Relaxed structures from a DFT study of these cases:
- tetrakis(dimethylamido)hafnium adsorbed on a full inhibitor layer of pivalic acid (bound by tBuCOOH + OH* → C5H9O2* + H2O; 2.8 per nm²) on amorphous SiO2 with 4.1 OH per nm²
- the reaction O-H* + Hf(NMe2)4 → O-Hf(NMe2)3* + HNMe2 (Hf(NMe2)4 = tetrakis(dimethylamido)hafnium) at a full inhibitor layer of pivalic acid (bound by tBuCOOH + OH* → C5H9O2* + H2O; 2.8 per nm²) on amorphous SiO2 with 4.1 OH per nm²
- the reaction [C5H9O2]* + Hf(NMe2)4 → NMe2* + [C5H9O2]Hf(NMe2)3 (Hf(NMe2)4 = tetrakis(dimethylamido)hafnium) at a full inhibitor layer of pivalic acid (bound by tBuCOOH + OH* → C5H9O2* + H2O; 2.8 per nm²) on amorphous SiO2 with 4.1 OH per nm²
- tetrakis(dimethylamido)hafnium adsorbed on a full inhibitor layer of pivalic acid (bound by tBuCOOH + OH* → C5H9O2* + H2O; 2.8 per nm²), less one molecule per cell, on amorphous SiO2 with 4.1 OH per nm²
- the reaction O-H* + Hf(NMe2)4 → O-Hf(NMe2)3* + HNMe2 (Hf(NMe2)4 = tetrakis(dimethylamido)hafnium) at a full inhibitor layer of pivalic acid (bound by tBuCOOH + OH* → C5H9O2* + H2O; 2.8 per nm²), less one molecule per cell, on amorphous SiO2 with 4.1 OH per nm²
- the reaction [C5H9O2]* + Hf(NMe2)4 → NMe2* + [C5H9O2]Hf(NMe2)3 (Hf(NMe2)4 = tetrakis(dimethylamido)hafnium) at a full inhibitor layer of pivalic acid (bound by tBuCOOH + OH* → C5H9O2* + H2O; 2.8 per nm²), less one molecule per cell, on amorphous SiO2 with 4.1 OH per nm²

They can include metastable forms and reference structures, such as a clean host or a free molecule. Learned potentials proposed many of the starting structures, and made any amorphous part.

A slab (C28H68HfN4O64Si29), relaxed in r2SCAN+rVV10 with the first 34 atoms held:
194
Lattice="12.0481 0 0 -0.1842 12.0409 0 0 0 32.5" pbc="T T F"
H 6.495 8.504 6
H 1.397 2.37 6.221
H 5.891 4.253 6.189
H 11.44 11.547 6.236
O 0.269 11.591 6.618
O 0.771 2.226 6.933
O 8.161 3.645 7.092
H 10.633 4.226 7.212
Si 6.606 3.958 7.436
Si 6.571 8.685 7.449
Si 0.771 0.764 7.654
O 7.192 10.182 7.744
H 2.94 4.14 7.884
Si 9.444 3.98 8.027
O 5.941 2.668 8.148
O 7.549 7.546 8.092
O 5.076 8.57 8.086
O 2.237 0.405 8.21
O 6.488 5.182 8.481
O 9.145 0.083 8.704
O 11.695 0.874 8.784
O 9.067 5.368 8.81
O 3.884 10.753 8.875
O 9.703 2.679 8.951
Si 7.654 6.183 8.968
Si 7.948 10.878 9.001
Si 3.326 0.06 9.347
Si 10.2 1.178 9.301
Si 4.285 9.267 9.312
O 8.806 9.659 9.647
O 2.968 8.441 9.835
O 6.863 11.426 10.101
O 5.329 9.28 10.562
O 2.308 11.819 10.685
Si 2.995 4.31 9.323
O 3.015 5.904 9.473
O 4.476 1.161 9.657
Si 5.351 2.521 9.67
O 4.352 3.741 9.986
O 1.753 3.637 10.116
O 7.293 6.481 10.507
Si 2.837 7.03 10.584
O 6.479 2.653 10.85
O 10.326 1.11 10.904
Si 9.243 9.468 11.184
O 1.392 6.776 11.296
O 10.747 9.967 11.366
Si 1.282 3.335 11.639
O 11.708 3.311 11.556
O 4.124 7.061 11.589
O 8.998 3.173 11.74
O 9.034 7.964 11.723
Si 7.119 11.433 11.756
Si 10.427 2.393 11.902
Si 7.683 7.098 11.934
Si 4.976 8.421 11.927
Si 7.577 2.432 12.024
Si 1.996 0.335 12.109
O 7.879 0.857 12.067
O 1.972 1.959 12.147
O 8.284 10.384 12.082
O 0.311 11.842 12.205
O 6.418 7.952 12.522
O 1.733 4.57 12.622
Si 11.476 10.601 12.653
Si 1.2 6.098 12.77
O 3.997 9.276 12.881
O 6.049 11.119 12.942
O 8.04 5.916 12.964
O 0.291 9.348 13.198
O 2.749 11.648 13.196
O 10.689 1.839 13.385
H 5.056 6.028 13.396
O 11.774 6.026 13.481
O 7.169 2.763 13.581
O 1.955 7.211 13.693
O 10.431 11.221 13.736
Si 3.351 10.345 13.925
H 5.52 4.452 14.047
H 3.835 4.976 14.105
C 4.869 5.313 14.189
Si 1.164 8.519 14.268
Si 10.32 0.64 14.374
O 9.486 4.225 14.399
Si 8.676 5.598 14.398
Si 5.98 11.194 14.63
O 8.788 0.867 14.815
O 1.076 1.003 14.768
O 2.238 9.563 14.837
Si 7.449 1.773 14.859
O 9.697 6.786 14.873
H 9.322 9.221 14.948
O 6.23 0.755 14.967
Si 11.297 6.552 14.952
O 4.445 10.812 14.965
H 4.285 7.865 15.057
H 9.68 3.761 15.249
O 0.091 7.897 15.326
O 7.406 5.512 15.44
C 5.055 5.922 15.584
O 6.906 10.309 15.562
H 3.095 6.752 15.741
O 11.157 0.76 15.797
C 0.445 0.957 15.795
C 6.465 6.41 15.76
C 4.121 7.096 15.811
C 9.658 9.662 15.882
H 10.747 9.702 15.9
H 9.249 10.663 15.905
O 1.58 4.983 16.071
O 6.777 7.503 16.202
H 3.03 1.307 16.323
O 7.435 2.623 16.3
O 11.507 5.622 16.306
H 5.489 3.962 16.401
H 3.785 4.433 16.421
C 4.801 4.786 16.581
O 9.588 3.074 16.724
H 9.01 7.926 16.678
H 2.217 2.801 16.769
C 0.699 5.351 16.807
H 4.276 7.562 16.783
H 1.667 11.062 16.886
N 9.134 8.877 17.012
C 2.384 1.767 17.069
C 8.437 2.987 17.115
H 3.899 11.783 17.112
C 1.051 1.03 17.176
H 5.78 0.076 17.435
Hf 6.839 9.475 17.548
H 9.349 11.533 17.477
H 4.9 5.115 17.614
C 1.058 11.608 17.607
H 0.825 7.802 17.75
H 0.091 11.106 17.702
H 11.943 2.744 17.837
H 11.068 8.549 17.813
C 4.712 11.598 17.815
H 7.309 5.403 17.892
H 2.442 7.12 17.894
H 2.94 9.584 17.867
H 2.896 1.758 18.034
H 9.072 5.28 17.97
N 4.96 10.185 17.993
H 8.599 0.822 18.121
C 10.064 8.825 18.144
H 11.211 1.195 18.225
C 0.111 1.723 18.155
H 5.865 3.423 18.335
C 0.876 5.666 18.289
C 1.439 7.101 18.313
C 8.783 11.851 18.347
H 2.836 4.728 18.358
C 8.139 4.975 18.443
C 8.042 3.437 18.52
H 5.181 6.861 18.469
C 3.793 9.568 18.562
H 10.113 9.792 18.639
H 1.562 11.577 18.575
H 10.89 6.316 18.688
N 7.711 10.956 18.674
H 4.62 0.029 18.775
H 3.977 8.532 18.829
H 6.555 1.904 18.884
C 6.648 2.988 18.944
C 1.915 4.751 18.935
H 9.706 8.094 18.866
H 1.548 3.733 19.042
H 11.176 4.609 19.012
H 0.569 1.747 19.147
C 11.617 5.602 19.065
N 6.802 8.035 19.113
H 10.075 2.966 19.171
H 9.494 11.959 19.184
C 5.772 7.057 19.363
H 1.491 7.44 19.35
H 8.115 5.386 19.452
H 3.465 10.09 19.479
C 9.062 2.948 19.56
H 6.17 6.092 19.713
H 8.839 1.936 19.89
H 2.144 5.136 19.931
H 6.944 0.31 19.963
H 6.48 3.285 19.982
C 7.133 11.319 19.954
H 11.812 5.833 20.115
H 5.074 7.392 20.151
H 6.3 10.663 20.203
C 7.548 8.199 20.346
H 8.291 8.989 20.264
H 9.011 3.603 20.432
H 8.071 7.269 20.635
H 7.881 11.247 20.761
H 6.887 8.451 21.193

A slab (C26H61HfN3O64Si29), relaxed in r2SCAN+rVV10 with the first 34 atoms held:
184
Lattice="12.0481 0 0 -0.1842 12.0409 0 0 0 32.5" pbc="T T F"
H 6.495 8.504 6
H 1.397 2.37 6.221
H 5.891 4.253 6.189
H 11.44 11.547 6.236
O 0.269 11.591 6.618
O 0.771 2.226 6.933
O 8.161 3.645 7.092
H 10.633 4.226 7.212
Si 6.606 3.958 7.436
Si 6.571 8.685 7.449
Si 0.771 0.764 7.654
O 7.192 10.182 7.744
H 2.94 4.14 7.884
Si 9.444 3.98 8.027
O 5.941 2.668 8.148
O 7.549 7.546 8.092
O 5.076 8.57 8.086
O 2.237 0.405 8.21
O 6.488 5.182 8.481
O 9.145 0.083 8.704
O 11.695 0.874 8.784
O 9.067 5.368 8.81
O 3.884 10.753 8.875
O 9.703 2.679 8.951
Si 7.654 6.183 8.968
Si 7.948 10.878 9.001
Si 3.326 0.06 9.347
Si 10.2 1.178 9.301
Si 4.285 9.267 9.312
O 8.806 9.659 9.647
O 2.968 8.441 9.835
O 6.863 11.426 10.101
O 5.329 9.28 10.562
O 2.308 11.819 10.685
Si 2.998 4.308 9.33
O 2.986 5.901 9.49
O 4.472 1.166 9.658
Si 5.354 2.522 9.667
O 4.367 3.751 9.984
O 1.778 3.618 10.142
O 7.299 6.464 10.51
Si 2.832 7.035 10.598
O 6.503 2.644 10.826
O 10.326 1.101 10.903
Si 9.214 9.468 11.203
O 1.4 6.804 11.34
O 10.705 9.987 11.432
O 11.716 3.3 11.55
O 4.125 7.053 11.593
Si 1.287 3.331 11.661
O 9.025 7.954 11.725
Si 7.107 11.45 11.736
O 9.024 3.167 11.763
Si 10.447 2.373 11.909
Si 7.68 7.079 11.942
Si 4.981 8.411 11.928
Si 7.593 2.433 12.007
Si 1.991 0.324 12.112
O 7.903 0.856 12.069
O 8.23 10.367 12.095
O 1.969 1.953 12.189
O 0.296 11.853 12.203
O 6.417 7.938 12.51
O 1.7 4.577 12.649
Si 11.482 10.609 12.696
Si 1.18 6.112 12.804
O 5.956 11.191 12.847
O 4.013 9.247 12.915
O 8.016 5.888 12.975
O 0.366 9.373 13.163
O 2.756 11.619 13.176
O 10.748 1.811 13.383
O 7.148 2.774 13.546
O 11.733 6.081 13.472
H 4.548 6.014 13.654
O 1.941 7.19 13.772
O 10.483 11.206 13.848
Si 3.354 10.333 13.931
H 5.233 4.46 14.171
Si 1.16 8.534 14.287
Si 10.362 0.656 14.422
Si 8.636 5.614 14.428
O 9.446 4.237 14.52
C 4.566 5.276 14.454
Si 5.973 11.222 14.522
H 3.559 4.877 14.578
O 8.826 0.923 14.828
Si 7.462 1.794 14.819
O 1.117 0.682 14.855
O 6.258 0.753 14.936
Si 11.231 6.624 14.935
O 9.628 6.833 14.874
O 2.258 9.554 14.869
O 4.462 10.826 14.962
O 0.012 7.98 15.299
O 6.972 10.277 15.296
H 9.588 3.89 15.439
O 7.313 5.461 15.442
O 6.693 7.58 15.426
H 4.149 7.857 15.438
C 6.393 6.389 15.594
H 9.34 10.017 15.698
C 4.993 5.893 15.805
C 0.485 0.842 15.87
O 11.182 0.884 15.854
O 7.443 2.655 16.22
O 1.535 4.935 16.217
H 3.064 6.712 16.22
C 4.093 7.06 16.179
O 11.472 5.665 16.251
H 3.135 0.85 16.447
H 2.511 2.492 16.636
H 5.585 3.96 16.587
H 10.644 9.387 16.712
C 9.738 10.007 16.711
C 0.622 5.409 16.845
H 3.92 4.44 16.939
C 4.948 4.796 16.863
O 9.428 3.328 16.995
Hf 6.883 9.077 17.022
H 3.825 9.873 16.994
H 10.043 11.03 16.966
C 2.53 1.497 17.084
C 1.11 0.952 17.246
C 8.348 2.809 17.199
H 4.369 7.459 17.159
H 1.498 10.885 17.165
H 8.647 6.634 17.544
H 7.693 0.219 17.643
N 8.754 9.5 17.644
H 0.167 2.848 17.703
H 5.262 5.18 17.833
H 1.666 7.713 17.803
C 0.954 11.566 17.823
H -0.098 7.824 17.886
H 5.851 1.877 18.021
C 4.122 10.216 17.983
H -0.056 11.18 17.971
H 9.361 0.604 18.101
H 3.006 1.568 18.066
C 0.283 1.86 18.149
H 3.84 11.275 18.059
H 7.589 5.39 18.234
N 5.537 10.034 18.215
H 11.335 1.454 18.315
C 0.678 5.82 18.31
C 7.924 6.437 18.342
C 0.779 7.358 18.332
N 6.831 7.38 18.307
C 8.315 0.723 18.386
C 7.945 2.213 18.53
H 2.831 5.632 18.527
H 10.565 5.78 18.569
H 3.523 9.669 18.732
C 6.448 2.336 18.81
H 1.459 11.584 18.792
H 6.146 3.379 18.916
H 1.95 4.143 18.87
H 10.184 8.654 18.946
C 1.921 5.228 18.969
C 9.314 9.327 18.963
H 0.781 1.967 19.116
H 11.371 4.307 19.101
C 11.459 5.392 19.053
H 8.161 0.232 19.347
H 8.473 6.489 19.299
H 0.852 7.683 19.373
H 5.079 7.778 19.398
H 9.662 10.286 19.382
H 9.825 2.698 19.504
C 5.981 7.167 19.455
H 5.666 6.114 19.557
H 8.579 8.901 19.646
C 5.867 10.452 19.56
H 6.226 1.826 19.749
C 8.757 2.84 19.66
H 8.564 3.911 19.741
H 5.652 11.52 19.71
H 6.922 10.288 19.781
H 1.917 5.48 20.031
H 11.498 5.778 20.074
H 5.278 9.898 20.308
H 6.497 7.415 20.401
H 8.479 2.368 20.604

A slab (C20H44O64Si29), relaxed in r2SCAN+rVV10 with the first 34 atoms held:
157
Lattice="12.0481 0 0 -0.1842 12.0409 0 0 0 27.5" pbc="T T F"
H 6.495 8.504 6
H 1.397 2.37 6.221
H 5.891 4.253 6.189
H 11.44 11.547 6.235
O 0.269 11.591 6.618
O 0.771 2.226 6.933
O 8.161 3.645 7.092
H 10.633 4.226 7.212
Si 6.606 3.958 7.436
Si 6.571 8.685 7.449
Si 0.771 0.764 7.654
O 7.192 10.182 7.743
H 2.94 4.14 7.884
Si 9.444 3.98 8.027
O 5.941 2.668 8.148
O 7.549 7.546 8.092
O 5.076 8.57 8.086
O 2.237 0.405 8.21
O 6.488 5.182 8.481
O 9.145 0.083 8.704
O 11.695 0.874 8.784
O 9.067 5.368 8.81
O 3.884 10.753 8.875
O 9.703 2.679 8.951
Si 7.654 6.183 8.968
Si 7.948 10.878 9
Si 3.326 0.06 9.347
Si 10.2 1.178 9.301
Si 4.285 9.267 9.312
O 8.806 9.659 9.647
O 2.968 8.441 9.835
O 6.863 11.426 10.101
O 5.329 9.28 10.562
O 2.308 11.819 10.685
Si 3 4.306 9.336
O 2.97 5.899 9.491
O 4.471 1.168 9.658
Si 5.355 2.523 9.662
O 4.378 3.758 9.982
O 1.799 3.604 10.168
O 7.295 6.47 10.506
Si 2.832 7.033 10.605
O 6.529 2.634 10.794
O 10.338 1.105 10.905
Si 9.192 9.479 11.215
O 1.41 6.801 11.365
O 10.67 10.019 11.479
O 11.74 3.284 11.573
O 4.133 7.036 11.59
Si 1.311 3.32 11.691
O 9.012 7.969 11.729
Si 7.095 11.493 11.704
O 9.044 3.176 11.779
Si 10.462 2.37 11.923
Si 7.681 7.064 11.945
Si 4.986 8.393 11.925
Si 7.604 2.45 11.99
Si 2.011 0.302 12.135
O 7.937 0.869 12.063
O 8.167 10.36 12.112
O 1.987 1.934 12.217
O 0.312 11.839 12.262
O 6.425 7.939 12.521
O 1.711 4.573 12.678
O 5.851 11.309 12.718
Si 1.189 6.112 12.834
Si 11.459 10.618 12.751
O 4.019 9.237 12.904
O 8.056 5.878 12.955
O 0.329 9.379 13.236
O 2.779 11.597 13.209
O 10.741 1.818 13.409
O 7.089 2.793 13.497
O 11.743 6.075 13.505
O 1.943 7.196 13.798
O 10.413 11.223 13.867
Si 3.376 10.294 13.957
Si 1.158 8.529 14.338
H 7.846 10.123 14.268
Si 5.944 11.293 14.37
Si 10.31 0.681 14.452
Si 8.523 5.773 14.498
O 9.2 4.339 14.74
O 8.772 0.995 14.824
Si 7.398 1.857 14.794
H 4.909 4.835 14.85
O 9.626 6.942 14.811
O 6.218 0.77 14.906
Si 11.207 6.647 14.949
O 2.277 9.542 14.898
O 7.154 10.363 14.893
O 1.068 0.629 14.964
H 4.954 7.344 15.037
O 4.551 10.746 14.956
O 7.127 6.091 15.3
O 0.014 7.98 15.354
H 9.378 4.012 15.652
O 11.099 0.826 15.903
C 4.6 4.796 15.896
H 3.514 4.881 15.942
C 0.402 0.74 15.964
C 4.748 7.29 16.106
O 7.304 2.735 16.17
O 11.367 5.654 16.248
H 4.893 3.828 16.308
H 3.67 7.371 16.254
C 6.726 5.83 16.564
H 5.231 8.142 16.591
C 5.222 5.956 16.698
H 2.806 1.733 16.797
O 1.481 5.63 16.828
H 2.713 12.012 16.798
O 9.298 3.082 17.11
C 8.169 2.662 17.212
C 0.334 5.759 17.161
C 2.475 0.832 17.318
H 7.8 0.011 17.449
C 0.951 0.76 17.374
O 7.504 5.508 17.429
H 0.707 10.626 17.494
H 5.695 1.395 17.62
H 0.71 2.899 17.66
H 10.598 7.706 17.874
C 0.322 11.489 18.044
C 0.384 1.966 18.128
H 11.343 1.957 18.14
H 11.283 11.414 18.093
H 3.734 5.857 18.234
C 4.822 5.866 18.166
H 0.211 8.223 18.215
C 8.178 0.522 18.338
H 9.269 0.521 18.298
H 2.873 0.854 18.334
H 9.87 5.338 18.314
C 7.633 1.962 18.444
C 6.107 1.927 18.478
H 5.689 2.934 18.489
C 11.452 7.564 18.537
H 5.21 4.96 18.63
C 11.905 6.091 18.564
H 5.208 6.718 18.73
H 10.999 4.156 18.976
C 10.724 5.211 18.976
H 0.72 11.45 19.06
H 0.753 1.957 19.156
H 7.671 11.999 19.215
H 1.843 6.598 19.289
H 5.785 1.415 19.386
H 1.405 4.905 19.521
C 1.021 5.926 19.537
H 11.151 7.852 19.546
C 8.194 2.65 19.688
H 9.284 2.634 19.686
H 7.868 3.69 19.733
H 10.42 5.485 19.989
H 0.681 6.153 20.549
H 7.84 2.13 20.58

A slab (C28H68HfN4O64Si29), relaxed in r2SCAN+rVV10 with the first 34 atoms held:
194
Lattice="12.0481 0 0 -0.1842 12.0409 0 0 0 32.5" pbc="T T F"
H 6.495 8.504 6
H 1.397 2.37 6.221
H 5.891 4.253 6.189
H 11.44 11.547 6.236
O 0.269 11.591 6.618
O 0.771 2.226 6.933
O 8.161 3.645 7.092
H 10.633 4.226 7.212
Si 6.606 3.958 7.436
Si 6.571 8.685 7.449
Si 0.771 0.764 7.654
O 7.192 10.182 7.744
H 2.94 4.14 7.884
Si 9.444 3.98 8.027
O 5.941 2.668 8.148
O 7.549 7.546 8.092
O 5.076 8.57 8.086
O 2.237 0.405 8.21
O 6.488 5.182 8.481
O 9.145 0.083 8.704
O 11.695 0.874 8.784
O 9.067 5.368 8.81
O 3.884 10.753 8.875
O 9.703 2.679 8.951
Si 7.654 6.183 8.968
Si 7.948 10.878 9.001
Si 3.326 0.06 9.347
Si 10.2 1.178 9.301
Si 4.285 9.267 9.312
O 8.806 9.659 9.647
O 2.968 8.441 9.835
O 6.863 11.426 10.101
O 5.329 9.28 10.562
O 2.308 11.819 10.685
Si 3.001 4.276 9.33
O 2.954 5.869 9.488
O 4.474 1.166 9.661
Si 5.368 2.517 9.678
O 4.38 3.749 9.99
O 1.795 3.521 10.114
O 7.316 6.41 10.539
Si 2.828 7.025 10.577
O 10.302 1.068 10.907
O 6.513 2.63 10.852
Si 9.206 9.46 11.212
O 1.373 6.842 11.279
O 11.704 3.228 11.531
O 10.702 9.94 11.499
Si 1.272 3.276 11.629
O 4.124 7.019 11.569
O 8.998 7.944 11.71
Si 7.095 11.454 11.712
O 9.033 3.139 11.843
Si 10.443 2.313 11.943
Si 4.942 8.401 11.9
Si 7.641 7.096 11.962
Si 1.984 0.259 12.135
O 7.885 0.844 12.122
Si 7.583 2.424 12.065
O 8.2 10.361 12.083
O 1.931 1.9 12.222
O 0.303 11.768 12.294
O 1.646 4.579 12.548
O 6.395 8.016 12.471
Si 1.131 6.115 12.713
O 5.839 11.213 12.703
O 3.94 9.226 12.847
Si 11.437 10.555 12.802
O 7.871 6.081 13.198
O 2.737 11.57 13.237
O 11.665 6.14 13.325
O 10.768 1.774 13.429
O 0.268 9.314 13.357
O 7.147 2.785 13.603
H 3.842 3.275 13.621
O 1.932 7.108 13.729
O 10.358 11.197 13.851
Si 3.342 10.248 13.955
H 3.722 4.883 14.359
H 5.416 6.857 14.423
Si 1.173 8.419 14.363
Si 5.965 11.176 14.353
Si 10.299 0.64 14.478
C 4.001 3.844 14.539
H 1.359 2.896 14.563
H 5.065 3.825 14.778
Si 8.178 6.48 14.754
Si 11.175 6.583 14.825
O 9.675 7.131 14.799
O 6.26 0.655 14.874
O 8.801 1.05 14.891
H 3.195 1.231 14.901
Si 7.375 1.794 14.886
H 7.2 9.319 14.864
O 2.323 9.399 14.899
O 7.199 10.322 14.884
O 4.543 10.672 14.93
H 1.438 4.49 15.34
O 0.792 11.795 15.278
C 5.694 7.276 15.389
N 7.115 7.674 15.403
O 0.114 7.75 15.409
C 1.677 3.435 15.456
H 5.067 8.152 15.584
C 3.178 3.236 15.677
H 8.611 4.417 15.671
O 8.064 5.209 15.726
C 3.456 1.749 15.822
O 11.291 5.271 15.771
O 11.092 0.667 15.927
H 4.504 1.563 16.03
O 7.137 2.667 16.249
H 5.487 6.524 16.152
C 0.008 12.03 16.164
H 1.106 3.038 16.298
O 10.141 3.506 16.452
H 2.867 1.327 16.633
C 10.763 4.5 16.744
C 7.482 8.067 16.78
H 8.514 8.418 16.806
C 3.529 3.932 16.97
O 3.928 5.143 16.96
H 7.967 0.1 17.068
H 6.837 8.893 17.091
H 11.159 9.707 17.154
H 1.614 10.035 17.186
H 5.521 0.207 17.325
H 3.16 7.3 17.414
C 6.727 2.715 17.528
H 7.34 7.238 17.484
C 0.141 11.576 17.605
H 2.321 11.585 17.626
H 11.362 7.079 17.682
H 10.08 11.001 17.706
H 9.029 1.295 17.825
H 1.114 5.352 17.754
C 11.063 10.552 17.842
C 1.492 10.905 17.828
O 6.215 3.741 17.931
H 9.658 6.642 17.936
C 8.15 0.667 17.982
O 3.451 3.329 18.081
C 11.047 4.97 18.154
C 5.661 0.622 18.324
H 11.275 1.258 18.348
C 10.682 6.457 18.265
H 1.656 7.649 18.283
H 0.991 1.444 18.408
C 6.935 1.488 18.412
H 0.787 3.746 18.43
C 2.749 7.55 18.393
C 0.165 0.739 18.539
C 0.492 4.795 18.454
H 4.774 1.194 18.598
H 3.12 8.548 18.677
H 9.16 4.174 18.847
H 8.19 11.987 18.771
H 11.137 10.168 18.862
H 1.561 10.581 18.869
H 5.591 11.83 19.022
H 10.531 3.092 19.106
C 10.213 4.134 19.118
Hf 4.499 5.104 19.101
H 10.764 6.764 19.31
N 3.091 6.55 19.383
H 0.699 5.178 19.454
H 0.176 0.399 19.577
H 8.183 6.261 19.552
H 5.084 8.176 19.632
H 6.853 8.279 19.565
N 6.07 6.317 19.668
C 7.103 1.95 19.864
H 7.401 4.715 19.92
H 8.022 2.525 19.992
C 6.004 7.724 19.999
H 2.973 2.524 20.115
H 10.327 4.518 20.134
C 7.347 5.79 20.087
H 6.257 2.555 20.192
H 7.169 1.068 20.502
H 1.42 7.024 20.588
C 2.514 6.903 20.662
N 4.27 4.021 20.829
C 3.454 2.841 21.039
H 2.908 7.863 21.034
H 6.054 7.884 21.089
H 7.523 5.966 21.162
H 4.056 2 21.418
H 2.724 6.136 21.408
H 2.671 3.03 21.79
H 5.445 5.342 21.974
C 4.881 4.417 22.085
H 5.564 3.64 22.467
H 4.119 4.577 22.864

A slab (C17H41NO62Si29), relaxed in r2SCAN+rVV10 with the first 34 atoms held:
150
Lattice="12.0481 0 0 -0.1842 12.0409 0 0 0 32.5" pbc="T T F"
H 6.495 8.504 6
H 1.397 2.37 6.221
H 5.891 4.253 6.189
H 11.44 11.547 6.236
O 0.269 11.591 6.618
O 0.771 2.226 6.933
O 8.161 3.645 7.092
H 10.633 4.226 7.212
Si 6.606 3.958 7.436
Si 6.571 8.685 7.449
Si 0.771 0.764 7.654
O 7.192 10.182 7.744
H 2.94 4.14 7.884
Si 9.444 3.98 8.027
O 5.941 2.668 8.148
O 7.549 7.546 8.092
O 5.076 8.57 8.086
O 2.237 0.405 8.21
O 6.488 5.182 8.481
O 9.145 0.083 8.704
O 11.695 0.874 8.784
O 9.067 5.368 8.81
O 3.884 10.753 8.875
O 9.703 2.679 8.951
Si 7.654 6.183 8.968
Si 7.948 10.878 9.001
Si 3.326 0.06 9.347
Si 10.2 1.178 9.301
Si 4.285 9.267 9.312
O 8.806 9.659 9.647
O 2.968 8.441 9.835
O 6.863 11.426 10.101
O 5.329 9.28 10.562
O 2.308 11.819 10.685
Si 3.007 4.287 9.333
O 2.999 5.884 9.462
O 4.476 1.163 9.66
Si 5.367 2.515 9.673
O 4.381 3.745 9.99
O 1.8 3.584 10.162
O 7.31 6.426 10.533
Si 2.851 7.018 10.571
O 6.527 2.629 10.828
O 10.317 1.08 10.907
Si 9.212 9.461 11.207
O 1.415 6.791 11.291
O 10.708 9.953 11.47
O 11.723 3.241 11.567
O 4.146 7.018 11.565
Si 1.292 3.291 11.677
O 9.007 7.947 11.71
Si 7.102 11.45 11.711
O 9.04 3.138 11.845
Si 4.953 8.403 11.903
Si 10.457 2.321 11.951
Si 7.59 2.421 12.04
Si 7.65 7.098 11.956
Si 2.003 0.273 12.141
O 7.895 0.84 12.104
O 8.209 10.359 12.086
O 1.957 1.907 12.226
O 0.324 11.769 12.292
O 6.406 8.019 12.482
O 1.676 4.56 12.647
Si 1.167 6.106 12.745
O 5.855 11.205 12.716
Si 11.451 10.554 12.771
O 3.943 9.216 12.859
O 7.896 6.05 13.156
O 2.773 11.587 13.229
O 11.692 6.162 13.323
O 0.278 9.306 13.317
O 10.766 1.763 13.433
O 7.105 2.759 13.566
O 1.958 7.131 13.744
O 10.39 11.179 13.845
Si 3.343 10.258 13.949
H 5.49 6.515 14.317
Si 1.167 8.436 14.352
Si 5.959 11.17 14.364
Si 10.304 0.619 14.468
Si 8.252 6.363 14.719
Si 7.379 1.777 14.842
Si 11.208 6.566 14.837
O 9.7 7.111 14.801
H 7.185 9.317 14.81
O 6.247 0.646 14.896
O 8.786 0.998 14.85
O 2.283 9.459 14.897
O 7.186 10.294 14.909
O 4.546 10.647 14.939
O 1.074 0.27 15.182
C 5.675 6.98 15.285
N 7.072 7.424 15.399
O 0.115 7.778 15.404
H 5.002 7.837 15.389
O 8.505 4.997 15.519
O 11.419 5.241 15.743
O 11.052 0.627 15.941
H 7.809 4.438 15.883
C 0.3 0.292 16.108
H 5.421 6.256 16.071
O 7.191 2.717 16.165
O 10.675 3.423 16.774
C 7.335 7.893 16.766
H 8.349 8.284 16.84
C 11.03 4.563 16.862
H 7.547 12.035 16.933
H 6.642 8.704 17.005
H 2.252 10.855 17.017
H 5.348 0.843 17.151
H -0.101 9.874 17.205
H 2.713 0.522 17.346
H 10.658 7.309 17.402
C 7.196 2.815 17.53
H 0.963 6.362 17.523
H 7.198 7.093 17.505
C 0.455 11.961 17.54
C 1.952 11.689 17.65
H 9.038 0.833 17.775
H 10.628 10.879 17.83
C 8.022 0.448 17.878
C 11.701 10.694 17.884
O 7.25 3.919 17.999
H 9.293 6.337 17.994
C 5.596 1.063 18.189
H 0.807 1.968 18.246
C 11.201 5.326 18.171
C 10.34 6.592 18.159
C 7.051 1.539 18.343
H 1.268 4.807 18.319
C 0.635 5.698 18.323
H 11.228 1.309 18.378
C 0.236 1.065 18.474
H 4.898 1.812 18.569
H 7.846 11.694 18.628
H 2.201 11.451 18.686
H 5.462 0.148 18.771
H -0.098 10.378 18.9
H 10.424 7.087 19.129
H 9.701 4.161 19.212
C 10.752 4.433 19.325
H 0.778 6.211 19.276
H 11.34 3.517 19.368
H 0.446 0.778 19.507
C 7.331 1.88 19.807
H 8.367 2.196 19.943
H 6.684 2.682 20.159
H 10.874 4.97 20.267
H 7.159 0.993 20.419

A molecule (C11H27HfN3O2), relaxed in r2SCAN+rVV10:
44
C11H27HfN3O2
C -1.096 -2.795 -2.811
C -0.783 -1.305 -2.904
C -2.001 -0.53 -3.425
C 0.417 -1.062 -3.831
C -0.432 -0.746 -1.543
O -0.132 0.489 -1.419
O -0.422 -1.468 -0.499
H -1.94 -2.979 -2.146
H -0.243 -3.355 -2.428
H -1.346 -3.178 -3.802
H -2.261 -0.892 -4.422
H -2.867 -0.675 -2.775
H -1.787 0.537 -3.484
H 1.302 -1.593 -3.476
H 0.18 -1.427 -4.832
H 0.651 0 -3.892
Hf 0.187 0.294 0.752
C 0.507 -0.364 3.523
N 0.136 -1.022 2.283
C -0.157 -2.422 2.465
H -0.3 -0.409 4.269
H 1.405 -0.812 3.973
H 0.728 0.699 3.353
H -0.427 -2.875 1.513
H -0.99 -2.569 3.168
H 0.708 -2.964 2.875
C 3.235 0.442 1.466
N 2.108 0.964 0.724
C 2.479 2.137 -0.042
H 2.95 -0.453 2.021
H 3.63 1.178 2.183
H 4.063 0.171 0.795
H 1.636 2.504 -0.633
H 2.821 2.959 0.604
H 3.293 1.913 -0.747
C -1.244 2.974 0.513
N -1.158 1.734 1.26
C -2.068 1.737 2.386
H -2.266 3.149 0.148
H -0.96 3.843 1.124
H -0.591 2.951 -0.363
H -2.019 0.79 2.924
H -1.837 2.547 3.095
H -3.108 1.884 2.058
